Relaxed structures: amorphous SiO2/HfO2 with an oxide layer of 50% Lu and 50% Th

Each slab has the added oxide between SiO2 below and HfO2 above. Learned potentials melted, quenched and relaxed it. DFT then relaxed only its middle, for up to 12 steps.

A slab (Hf24Lu4O110Si24Th4), relaxed in r2SCAN:
166
Lattice="10.5 0 0 0 10.5 0 0 0 30" pbc="T T F"
O 3.287 2.171 5.523
O 3.533 9.895 5.467
O 1.272 0.677 5.556
O 3.229 7.18 5.817
O 9.991 2.781 5.91
O 2.45 4.68 6.034
Si 2.821 0.724 6.07
O 5.011 3.895 6.211
O 9.232 0.253 6.259
Si 0.002 1.269 6.317
O 7.404 2.807 6.367
Si 3.462 3.5 6.43
Si 3.416 8.642 6.498
Si 2.376 6.126 6.728
Si 8.826 3.444 6.838
O 8.62 5.064 6.937
O 0.836 6.633 6.89
Si 6.089 3.212 7.214
O 1.993 8.897 7.294
O 4.726 8.61 7.431
O 7.237 9.408 7.385
O 6.768 6.92 7.631
Si 8.752 9.887 7.559
O 3.221 0.674 7.677
O 9.786 8.64 7.731
Si 0.744 7.982 7.82
O 0.48 1.343 7.877
O 5.498 1.942 8.037
O 3.233 3.182 8.029
Si 6.188 8.374 8.049
Si 7.53 5.58 8.053
O 3.021 6.167 8.243
O 6.457 4.384 8.266
O 9.069 2.975 8.38
Si 3.953 1.817 8.578
O 8.807 0.345 8.878
Si 9.789 1.639 8.937
O 1.077 7.426 9.35
O 8.127 5.946 9.549
O 6.062 8.957 9.523
Si 2.439 6.583 9.71
O 4.097 1.429 10.101
O 3.463 7.652 10.415
O 9.848 1.784 10.557
O 2.311 5.207 10.619
Si 6.832 9.41 10.874
Si 7.849 6.602 11.025
O 7.92 8.239 11.021
O 7.541 0.327 11.179
O 2.192 2.413 11.404
Si 3.289 1.19 11.47
O 2.953 10.093 11.546
Si 3.849 8.688 11.597
Si 8.997 0.971 11.74
O 6.421 6.232 11.709
Si 2.247 4.032 11.767
O 5.416 9.36 11.765
O 9.068 6.232 12.049
O 9.888 10.35 12.441
O 3.671 4.093 12.623
O 0.929 4.316 12.651
O 4.283 1.464 12.752
O 8.605 1.916 13.041
O 3.853 7.938 13.011
Si 4.426 2.9 13.561
Si 8.896 6.522 13.646
O 5.904 3.499 13.652
Th 5.362 6.001 13.673
Lu 5.076 9.723 14.014
O 7.734 5.454 14.126
O 8.627 8.031 14.104
Si 0.737 4.728 14.211
Lu 9.282 0.176 14.413
O 10.336 6.115 14.384
O 7.117 10.221 14.53
Lu 7.92 3.284 14.58
O 2.196 5.05 14.77
O 5.789 7.869 14.853
O 3.7 2.731 14.972
O 10.313 3.666 15.037
O 3.62 10.244 15.318
O 0.636 0.599 15.822
Hf 7.402 8.62 15.75
O 4.901 5.331 15.866
O 8.645 1.681 16.198
Hf 3.228 4.281 16.327
O 9.358 9.315 16.352
O 6.929 3.486 16.466
O 8.031 6.754 16.459
Hf 3.404 0.966 16.746
Lu 0.08 2.578 16.903
O 2.194 2.589 17.008
Th 10.205 6.641 17.046
Si 0.15 10.086 16.992
O 5.154 1.648 17.058
O 1.634 5.317 17.253
O 1.087 8.785 17.344
O 6.718 9.829 17.252
Hf 7.045 1.655 17.626
Th 6.68 5.334 17.59
O 9.306 4.755 17.955
O 0.12 0.59 18.313
O 3.92 4.299 18.386
O 6.055 7.407 18.475
O 3.255 10.348 18.549
O 8.86 7.723 18.719
O 3.345 7.117 18.846
O 8.165 0.362 18.976
O 7.357 3.335 19.03
Hf 7.218 9 19.019
Hf 2.147 8.679 19.12
Hf 2.179 5.151 19.214
O 0.845 6.767 19.328
O 5.77 1.321 19.55
O 0.715 3.808 19.555
Hf 9.258 3.919 19.931
O 5.987 5.523 20.123
Hf 9.675 0.287 20.225
Th 5.149 3.487 20.231
Hf 4.827 7.158 20.219
Hf 4.383 0.201 20.32
O 0.551 9.179 20.279
Hf 9.829 7.467 20.439
O 5.753 9.071 20.381
O 3.501 1.957 20.843
O 9.037 2.087 20.823
O 3.382 5.479 20.845
O 8.86 5.644 20.807
O 3.268 8.935 20.824
O 8.548 9.097 20.845
O 4.614 0.285 22.48
O 9.866 0.275 22.494
O 4.615 3.782 22.481
O 9.868 3.776 22.497
O 4.616 7.284 22.477
O 9.867 7.279 22.497
O 2.087 0.279 22.675
O 7.34 0.288 22.687
O 2.09 3.782 22.679
O 7.341 3.785 22.685
O 2.087 7.282 22.674
O 7.344 7.287 22.686
Hf 3.207 2.031 22.962
Hf 8.458 2.035 22.981
Hf 3.206 5.534 22.961
Hf 8.459 5.534 22.981
Hf 3.206 9.031 22.959
Hf 8.458 9.037 22.98
Hf 0.625 0.277 24.074
Hf 5.866 0.287 24.069
Hf 0.627 3.778 24.076
Hf 5.868 3.786 24.068
Hf 0.626 7.279 24.076
Hf 5.868 7.286 24.066
O 4.577 2.038 24.437
O 9.835 2.028 24.45
O 4.575 5.539 24.435
O 4.575 9.036 24.433
O 1.777 2.028 24.493
O 7.018 2.038 24.503
O 1.773 5.533 24.493
O 7.015 5.536 24.498
O 9.83 5.527 24.454
O 1.775 9.026 24.494
O 7.015 9.038 24.499
O 9.831 9.035 24.453

A slab (Hf24Lu4O110Si24Th4), relaxed in r2SCAN:
166
Lattice="10.5 0 0 0 10.5 0 0 0 29" pbc="T T F"
O 6.418 1.572 5.199
O 6.151 4.342 5.225
O 4.098 6.416 5.2
O 1.29 6.825 5.244
O 9.166 7.465 5.344
O 8.534 3.008 5.372
O 7.341 9.453 5.506
O 0.769 2.7 5.771
Si 6.956 3.012 5.768
O 10.021 4.987 5.834
Si 5.498 5.743 5.832
O 6.619 6.899 5.776
O 4.811 10.078 5.764
Si 2.75 7.057 5.939
Si 6.309 0.128 5.958
Si 10.364 6.546 5.974
Si 7.791 7.989 6.059
O 2.642 0.963 6.229
Si 9.867 3.431 6.179
O 2.774 8.665 6.17
Si 3.431 10.082 6.593
Si 2.055 2.389 6.727
O 3.116 3.634 6.748
O 5.06 5.32 7.339
O 2.64 6.227 7.333
O 6.863 2.955 7.402
O 6.517 0.387 7.543
O 10.346 6.828 7.585
Si 3.524 4.917 7.692
O 8.091 8.083 7.667
O 9.66 3.035 7.754
O 3.594 10.123 8.199
O 1.585 2.335 8.285
Si 6.589 1.735 8.429
Si 9.029 7.041 8.506
O 8.13 5.674 8.68
Si 0.223 2.838 9.007
O 5.208 2.152 9.19
O 3.618 4.403 9.207
O 7.726 1.39 9.47
O 1.448 9.217 9.668
Si 3.037 9.693 9.667
Si 4.819 3.553 9.944
O 6.215 4.375 9.918
O 9.71 7.542 9.868
Si 7.124 5.675 9.994
O 10.101 1.828 10.103
O 0.722 4.014 10.054
O 6.24 7.041 10.08
O 3.954 8.495 10.26
Si 0.065 8.782 10.435
O 9.437 9.94 10.422
O 3.139 0.595 10.524
Si 8.831 0.912 10.497
Si 5.114 7.682 11.105
O 8.096 5.575 11.303
O 4.314 3.373 11.434
Si 0.921 3.792 11.663
O 8.073 1.052 11.928
Si 2.732 1.096 11.992
O 4.548 6.486 12.017
O 0.436 8.385 11.966
O 1.486 2.217 12.078
O 5.821 8.779 12.084
O 9.933 3.878 12.359
O 1.896 4.72 12.504
Si 8.499 4.681 12.579
O 7.314 3.529 12.67
O 2.158 10.234 12.68
Lu 3.927 4.744 12.9
O 3.877 1.486 13.056
Si 7.582 1.999 13.133
Si 0.91 9.353 13.164
O 10.233 10.362 13.65
O 8.549 5.558 13.917
O 6.427 1.358 14.1
O 8.858 2.112 14.12
Th 6.05 9.181 14.188
Th 0.541 1.996 14.636
O 1.259 8.602 14.553
Hf 4.316 1.762 14.95
O 4.383 3.77 14.977
O 4.444 8.109 15.017
O 7.787 8.067 15.106
O 2.452 0.959 15.298
Lu 9.705 9.109 15.468
O 4.979 0.069 15.847
Hf 8.278 6.125 15.804
Lu 2.882 9.312 15.824
O 10.13 3.614 15.995
O 7.239 4.265 15.965
O 9.894 0.685 16.13
Lu 8.229 2.432 16.116
O 10.01 7.136 16.113
Th 5.367 4.215 17.188
O 4.139 2.122 17.3
O 6.667 6.316 17.323
O 6.642 1.983 17.512
O 1.247 9.147 17.474
O 1.097 2.2 17.659
O 4.01 6 17.729
O 9.11 5.611 17.795
O 1.219 5.723 17.77
O 3.905 9.151 17.777
O 6.499 9.23 17.76
O 9.233 9.215 17.804
Hf 5.359 0.415 17.96
Hf 10.45 0.488 18.135
O 9.16 2.268 18.071
Hf 0.013 4.008 18.052
Hf 0.064 7.394 18.07
Hf 5.299 7.587 18.169
Th 2.735 2.269 19.181
O 6.732 4.081 19.157
Hf 2.672 5.74 19.309
Hf 7.885 9.244 19.348
Hf 7.734 2.3 19.421
Hf 7.866 5.759 19.378
Hf 2.609 9.179 19.361
O 1.449 0.314 19.5
O 1.433 4.075 19.548
O 6.738 0.502 19.555
O 1.517 7.504 19.555
O 6.718 7.482 19.644
O 4.117 0.384 19.682
O 4.04 4.128 19.698
O 9.285 7.45 19.743
O 9.256 0.424 19.814
O 9.23 4.062 19.838
O 4.053 7.523 19.829
O 2.897 2.248 21.468
O 8.147 2.248 21.471
O 8.147 5.749 21.47
O 2.897 5.75 21.468
O 2.898 9.248 21.467
O 8.147 9.246 21.47
O 0.174 2.245 21.67
O 5.426 2.247 21.666
O 0.175 5.745 21.668
O 5.426 5.746 21.665
O 0.175 9.245 21.667
O 5.425 9.248 21.664
Hf 4.314 0.498 21.952
Hf 9.564 0.493 21.955
Hf 4.314 3.998 21.951
Hf 9.563 3.994 21.956
Hf 4.313 7.497 21.95
Hf 9.563 7.494 21.955
Hf 1.65 2.245 23.055
Hf 6.899 2.246 23.055
Hf 1.65 5.744 23.055
Hf 6.9 5.746 23.055
Hf 1.651 9.243 23.054
Hf 6.899 9.246 23.054
O 2.947 0.496 23.424
O 8.196 0.495 23.428
O 2.946 3.997 23.423
O 8.195 3.998 23.429
O 2.947 7.497 23.426
O 8.196 7.497 23.43
O 0.505 0.494 23.48
O 5.754 0.497 23.477
O 0.505 3.995 23.483
O 5.754 3.998 23.479
O 0.507 7.495 23.48
O 5.755 7.497 23.477

A slab (Hf24Lu4O110Si24Th4), relaxed in r2SCAN:
166
Lattice="10.5 0 0 0 10.5 0 0 0 29" pbc="T T F"
O 5.259 4.156 5.129
O 2.559 4.74 5.059
O 4.433 6.752 5.073
O 10.474 4.151 5.396
Si 4.066 5.213 5.507
O 2.59 8.597 5.506
O 5.955 1.586 5.614
O 5.133 9.379 5.569
O 7.864 3.404 5.807
O 10.284 9.016 5.784
Si 4.122 8.143 5.912
Si 6.244 3.152 5.993
Si 1.242 4.993 6.011
O 0.971 6.608 6.042
O 7.634 10.082 6.07
Si 6.064 0.06 6.227
Si 1.165 8.214 6.213
Si 9.262 3.897 6.471
Si 8.955 9.348 6.71
O 3.843 5.244 7.106
O 9.126 5.378 7.113
O 8.441 7.936 7.283
O 5.896 3.523 7.539
O 4.256 7.725 7.51
O 1.379 4.453 7.563
O 5.434 0.229 7.727
O 9.848 2.943 7.686
O 1.408 8.662 7.747
O 6.817 6.023 7.887
O 9.446 10.3 7.924
Si 8.358 6.497 7.963
Si 3.867 6.323 8.3
Si 6.134 4.733 8.601
Si 0.545 3.571 8.66
O 3.326 1.412 8.837
Si 4.502 0.319 9.004
Si 2.321 8.482 9.092
O 2.658 6.884 9.201
O 4.855 5.492 9.277
O 3.645 9.459 9.327
Si 8.835 0.09 9.41
O 1.127 2.298 9.399
O 8.801 6.789 9.494
O 7.995 1.466 9.621
O 7.833 9.336 9.6
O 6.668 3.729 9.834
O 0.098 4.556 9.875
O 5.451 1.089 10.074
Si 2.476 1.865 10.121
Si 6.678 2.15 10.293
O 1.33 8.787 10.322
Si 8.007 7.92 10.378
O 10.015 0.149 10.531
O 6.591 7.335 10.846
O 3.229 2.955 11.032
O 2.067 0.684 11.2
Si 0.855 10.049 11.188
Si 10.48 4.734 11.508
O 8.684 8.347 11.792
O 6.634 2.119 11.957
O 9.031 4.204 12.04
O 0.263 6.192 12.088
O 1.038 3.678 12.224
O 6.102 9.883 12.21
Si 2.626 3.532 12.446
O 3.312 4.982 12.659
Hf 6.693 8 12.753
O 0.838 9.639 12.752
Si 6.353 0.776 12.923
O 5.135 6.867 13.268
Lu 10.135 7.761 13.27
Si 4.512 5.468 13.632
O 7.783 0.856 13.68
O 2.938 2.513 13.688
O 5.641 4.29 13.748
Lu 2.463 0.268 13.826
Th 7.968 3.788 13.859
O 8.107 6.935 13.9
O 5.236 1.03 14.106
O 6.534 8.829 14.681
O 3.531 9.286 14.837
O 9.322 9.603 14.981
Si 8.517 0.513 15.092
O 9.329 1.963 15.147
O 0.87 7.463 15.107
O 3.83 5.418 15.151
O 1.334 0.634 15.522
Th 4.637 2.892 15.527
O 6.848 3.027 15.631
Hf 5.163 9.8 15.732
O 8.327 5.116 15.77
Hf 2.047 6.099 15.902
O 1.241 4.354 15.985
Th 7.586 7.385 16.066
O 7.431 0.372 16.343
Lu 0.478 9.293 16.42
O 4.146 0.911 16.547
Th 0.449 2.363 16.71
Hf 7.438 4.183 17.309
O 9.428 7.92 17.325
O 5.673 8.627 17.276
O 6.276 5.864 17.497
O 9.922 0.402 17.558
O 5.559 3.177 17.652
O 2.387 6.858 17.655
O 2.358 2.297 18.044
O 8.906 2.855 17.992
O 1.925 9.601 18.053
Hf 8.103 0.579 18.302
Hf 3.421 0.491 18.404
O 8.899 5.512 18.598
O 5.711 0.575 18.662
O 8.018 9.305 19.122
O 0.734 4.545 19.167
Hf 9.107 7.414 19.2
Hf 2.377 7.999 19.263
Hf 5.595 5.626 19.415
Hf 5.679 2.473 19.502
O 7.02 4.132 19.547
Lu 5.846 8.995 19.546
O 3.784 9.452 19.647
Hf 2.22 3.419 19.734
Hf 9.447 3.819 19.741
O 4.175 4.188 19.662
O 4.136 6.986 19.928
O 0.487 7.44 19.939
O 3.798 1.723 20.029
O 7.574 1.706 19.986
O 7.144 7.027 19.977
O 0.411 2.286 20.069
O 2.201 0.211 21.616
O 5.699 0.212 21.616
O 9.203 0.211 21.616
O 2.199 5.462 21.614
O 5.701 5.463 21.614
O 9.202 5.462 21.613
O 2.201 2.737 21.808
O 5.701 2.737 21.81
O 9.198 2.738 21.808
O 2.2 7.989 21.806
O 5.701 7.989 21.809
O 9.2 7.988 21.808
Hf 0.449 1.622 22.098
Hf 3.95 1.622 22.099
Hf 7.449 1.623 22.099
Hf 0.449 6.873 22.096
Hf 3.95 6.873 22.096
Hf 7.45 6.873 22.097
Hf 2.201 4.208 23.197
Hf 5.701 4.209 23.198
Hf 9.2 4.209 23.197
Hf 2.2 9.458 23.198
Hf 5.701 9.459 23.199
Hf 9.201 9.458 23.199
O 0.451 0.253 23.573
O 3.95 0.252 23.574
O 7.45 0.251 23.573
O 0.45 3.061 23.62
O 3.95 3.062 23.623
O 7.45 3.061 23.626
O 0.449 5.503 23.571
O 3.949 5.503 23.571
O 7.452 5.502 23.57
O 0.451 8.31 23.622
O 3.949 8.311 23.623
O 7.451 8.31 23.625

A slab (Hf24Lu4O110Si24Th4), relaxed in r2SCAN:
166
Lattice="10.5 0 0 0 10.5 0 0 0 29" pbc="T T F"
O 8.712 0.802 5.193
O 0.924 1.578 5.308
O 3.072 6.178 5.349
O 3.571 0.845 5.36
O 9.361 3.34 5.435
O 2.744 3.464 5.449
O 8.337 8.736 5.634
O 6.132 10.405 5.591
Si 9.87 1.815 5.772
O 0.664 5.128 5.756
O 8.807 6.131 5.844
O 4.128 8.732 5.819
Si 2.43 1.911 5.877
Si 7.721 10.218 5.936
Si 2.249 4.91 5.997
Si 4.583 10.281 6.118
Si 9.651 4.77 6.179
Si 3.612 7.319 6.405
Si 8.448 7.494 6.675
O 4.711 6.505 7.283
O 9.931 1.533 7.376
O 7.008 7.413 7.369
O 2.352 7.602 7.415
O 2.51 1.845 7.504
O 7.852 10.403 7.549
O 2.392 4.998 7.622
O 4.439 0.126 7.721
O 9.295 4.494 7.751
O 7.606 2.42 8.045
O 9.434 7.773 7.953
O 6.715 4.896 8.133
Si 6.062 6.389 8.143
Si 8.604 1.15 8.23
Si 3.667 1.329 8.523
Si 7.96 3.932 8.504
Si 2.115 6.365 8.454
O 4.771 2.489 8.899
O 0.663 6.489 9.212
Si 10.174 7.773 9.355
O 3.211 6.41 9.64
O 0.668 9.062 9.595
O 2.843 0.408 9.655
O 9.069 0.805 9.688
O 6.256 6.922 9.755
O 8.268 4.063 10.068
O 8.881 7.805 10.379
Si 1.735 9.985 10.393
Si 4.551 2.892 10.535
O 2.926 3.046 10.705
Si 7.313 7.802 10.842
O 5.304 4.235 10.954
Si 9.687 1.078 11.121
Lu 4.602 6.144 11.061
O 0.76 0.571 11.18
O 6.485 9.118 11.189
O 9.96 2.669 11.437
O 5.032 1.668 11.501
O 2.592 9.061 11.457
Si 8.857 3.935 11.56
O 9.827 5.186 11.902
O 8.658 0.457 12.131
O 7.308 6.894 12.242
O 0.965 7.155 12.229
Th 1.879 2.564 12.546
O 7.736 3.719 12.63
Si 2.353 7.882 12.604
O 3.533 6.819 12.722
Th 5.166 10.332 12.79
Si 0.361 5.823 12.944
O 1.506 4.723 13.332
O 2.583 0.626 13.38
O 3.824 3.394 13.39
O 5.649 8.182 13.729
Lu 6.088 3.269 13.752
Si 7.143 7.552 13.759
O 6.594 1.111 13.929
O 0.153 10.036 13.88
Hf 8.845 0.347 14.085
O 2.376 8.655 14.058
O 8.207 8.752 14.199
O 9.847 2.121 14.329
O 10.245 6.313 14.346
Si 1.682 10.143 14.344
Hf 3.092 4.499 14.919
O 4.604 10.188 14.995
O 7.239 6.585 15.059
O 4.952 4.815 15.392
O 7.216 3.339 15.594
O 2.34 2.901 15.683
O 2.2 6.29 15.652
Si 0.556 6.338 15.78
Th 4.494 7.925 15.826
O 1.719 0.045 15.888
O 8.277 0.829 16.053
Hf 9.076 2.646 16.083
Hf 8.329 8.098 16.332
O 0.018 7.746 16.411
O 6.531 8.945 16.414
O 0.114 4.919 16.456
Th 5.84 0.626 16.599
Lu 6.655 4.974 16.929
Hf 1.912 1.55 17.163
O 0.084 2.331 17.44
O 4.052 9.281 17.405
O 8.139 6.561 17.527
O 5.14 6.502 17.586
O 3.882 1.549 17.684
O 8.584 3.778 17.845
O 8.932 9.348 17.858
Hf 0.226 4.348 18.389
Lu 0.409 8.617 18.43
O 5.945 3.142 18.46
O 2.102 3.477 18.568
O 1.838 10.315 18.661
O 0.168 6.387 18.756
O 6.087 10.476 18.758
Hf 3.792 10.096 19.22
Hf 3.998 3.095 19.255
O 6.956 5.3 19.526
Hf 8.624 6.569 19.535
Hf 5.367 6.661 19.543
Hf 7.696 3.247 19.584
Hf 7.829 9.878 19.553
O 6.989 7.949 19.663
O 8.45 1.357 19.759
O 9.409 4.589 20.05
O 4.336 4.919 20.041
O 4.218 8.304 20.042
O 9.514 8.428 20.098
O 4.187 1.364 20.164
O 2.878 3.072 21.715
O 8.133 3.09 21.715
O 2.883 6.561 21.721
O 8.136 6.59 21.713
O 2.877 10.085 21.724
O 8.13 10.079 21.723
O 0.155 3.083 21.916
O 5.407 3.081 21.902
O 0.163 6.584 21.913
O 5.408 6.577 21.904
O 0.156 10.081 21.929
O 5.402 10.082 21.918
Hf 4.286 1.333 22.205
Hf 9.543 1.333 22.207
Hf 4.287 4.828 22.199
Hf 9.543 4.836 22.2
Hf 4.294 8.327 22.202
Hf 9.543 8.331 22.212
Hf 1.627 3.079 23.304
Hf 6.871 3.085 23.295
Hf 1.626 6.575 23.306
Hf 6.877 6.581 23.295
Hf 1.627 10.079 23.312
Hf 6.874 10.083 23.303
O 0.476 1.334 23.737
O 2.917 1.332 23.681
O 5.724 1.338 23.728
O 8.163 1.339 23.669
O 0.473 4.833 23.733
O 2.916 4.819 23.675
O 5.722 4.832 23.724
O 8.163 4.84 23.666
O 0.478 8.325 23.742
O 2.918 8.323 23.669
O 5.727 8.329 23.727
O 8.166 8.332 23.678

A slab (Hf24Lu4O110Si24Th4), relaxed in r2SCAN:
166
Lattice="10.5 0 0 0 10.5 0 0 0 30" pbc="T T F"
O 4.519 5.859 5.47
O 6.736 7.377 5.609
O 4.384 8.617 5.572
O 4.951 3.143 5.805
O 8.844 5.83 5.947
O 5.227 0.574 6.007
Si 5.155 7.275 5.993
O 8.979 3.137 6.146
O 2.621 10.382 6.259
O 0.638 4.596 6.404
Si 4.517 4.554 6.461
Si 8.043 7.101 6.544
Si 4.161 9.939 6.478
O 9.036 8.365 6.606
O 8.569 0.456 6.653
O 1.422 2.11 6.714
Si 9.541 4.578 6.663
Si 5.426 1.963 6.822
Si 8.461 1.982 7.168
O 3.075 4.313 7.154
Si 1.598 0.597 7.295
Si 1.624 3.633 7.268
O 6.899 2.22 7.387
Si 9.264 9.726 7.442
O 0.322 10.137 7.487
O 5.689 4.797 7.568
O 5.017 7.252 7.62
O 7.51 6.721 8.041
O 4.37 9.854 8.118
O 4.508 1.939 8.176
O 9.303 4.631 8.296
Si 6.006 6.187 8.34
O 9.339 2.092 8.549
O 2.257 0.732 8.773
O 1.1 3.578 8.821
O 8.564 9.489 8.91
Si 3.866 0.668 8.959
Si 10.008 3.449 9.181
O 5.666 6.024 9.883
O 6.759 0.006 10.44
O 4.227 0.454 10.519
Si 8.184 9.751 10.451
O 9.665 3.669 10.707
O 5.624 3.656 11.188
Si 5.157 5.166 11.158
O 8.127 8.332 11.203
O 9.182 0.186 11.409
Si 5.463 10.354 11.431
O 3.586 5.429 11.487
O 5.307 8.802 11.879
Si 9.312 4.264 12.165
O 8.649 5.71 12.261
O 5.851 6.041 12.395
O 0.68 9.457 12.508
O 5.707 0.764 12.734
Lu 4.063 7.311 12.695
Lu 6.424 2.677 12.779
O 1.844 7.067 12.776
Si 9.784 10.236 12.846
O 8.489 3.121 12.987
O 0.181 4.25 13.024
Th 7.482 7.405 13.012
Lu 2.184 4.913 13.161
Si 1.432 8.438 13.508
O 8.669 9.357 13.715
O 10.117 0.824 14.025
O 2.956 8.967 13.998
O 3.896 5.607 14.206
Lu 10.127 2.84 14.589
O 1.972 3.147 14.588
O 6.067 3.605 14.66
O 5.223 7.917 14.686
O 0.528 8.316 14.81
Si 3.922 8.663 15.317
O 1.476 5.494 15.414
O 7.324 6.118 15.541
O 8.224 2.135 15.692
Si 6.774 2.839 15.912
Th 5.069 5.606 15.928
Si 1.877 3.991 15.964
Th 8.922 10.119 15.96
O 4.173 10.056 16.11
O 5.691 1.682 16.27
O 3.227 7.643 16.361
O 8.897 7.863 16.394
O 0.51 3.387 16.672
Th 0.897 7.26 16.714
Si 8.303 6.409 16.808
Si 5.358 0.287 16.916
O 3.242 4.149 16.865
O 6.672 3.993 17.035
O 6.716 9.877 17
O 9.685 5.563 17.098
O 0.103 9.664 17.157
O 7.6 6.238 18.292
O 4.882 0.438 18.485
O 1.595 5.621 18.536
Hf 10.446 4.213 18.628
O 4.949 5.643 18.57
O 8.665 0.474 18.669
O 1.596 8.255 18.838
O 1.654 0.29 18.95
O 1.638 3.082 18.922
O 5.025 3.131 18.944
O 8.565 3.387 18.876
O 5.073 8.459 18.916
Hf 3.301 4.322 19.03
O 8.622 8.499 18.998
Hf 6.694 4.354 19.053
Hf 6.914 9.585 19.126
Hf 3.288 9.588 19.239
Hf 10.353 9.726 19.204
O 10.102 5.806 20.028
Hf 8.611 1.842 20.284
Hf 1.472 6.854 20.301
Hf 5.026 6.933 20.272
Hf 8.451 6.96 20.296
O 6.781 0.577 20.421
Hf 1.583 1.723 20.392
Hf 5.063 1.74 20.376
O 3.263 5.783 20.491
O 3.453 0.493 20.646
O 6.753 5.766 20.572
O 10.285 0.615 20.657
O 10.339 3.097 20.714
O 3.321 3.055 20.807
O 6.822 3.062 20.776
O 3.272 8.283 20.78
O 6.787 8.307 20.773
O 10.375 8.272 20.793
O 1.563 7.163 22.432
O 5.056 7.158 22.436
O 8.555 7.16 22.433
O 1.566 1.907 22.457
O 5.059 1.905 22.458
O 8.553 1.905 22.459
O 1.563 4.434 22.642
O 8.559 4.431 22.648
O 1.565 9.69 22.63
O 5.068 9.688 22.633
O 8.563 9.688 22.631
O 5.058 4.431 22.652
Hf 3.31 3.316 22.944
Hf 6.808 3.317 22.945
Hf 10.311 3.319 22.94
Hf 3.314 8.571 22.912
Hf 6.813 8.57 22.915
Hf 10.313 8.573 22.91
Hf 1.566 0.649 24.034
Hf 5.065 0.649 24.037
Hf 8.563 0.649 24.036
Hf 1.562 5.912 24.021
Hf 5.059 5.912 24.028
Hf 8.56 5.911 24.023
O 3.312 1.943 24.419
O 6.808 1.946 24.42
O 10.312 1.945 24.41
O 3.308 7.203 24.39
O 6.808 7.204 24.391
O 10.31 7.203 24.382
O 3.316 9.999 24.448
O 10.315 10.001 24.448
O 3.307 4.761 24.465
O 6.811 4.764 24.463
O 10.312 4.764 24.457
O 6.817 10 24.454
